Relaxed crystal structures

SrCuAs (P63/mmc), relaxed in HSE06:
{"group": "P6_3/mmc", "cell": {"a": 4.284, "c": 8.511}, "sites": [["Sr", "2a", 0, 0, 0], ["Cu", "2c", "1/3", "2/3", 0.25], ["As", "2d", "1/3", "2/3", 0.75]]}

RbCu2As (I41/amd), relaxed in HSE06:
{"group": "I4_1/amd", "origin": 2, "cell": {"a": 5.556, "c": 14.648}, "sites": [["Rb", "4b", 0, 0.25, 0.375], ["Cu", "8c", 0, 0, 0], ["As", "4a", 0, 0.75, 0.125]]}
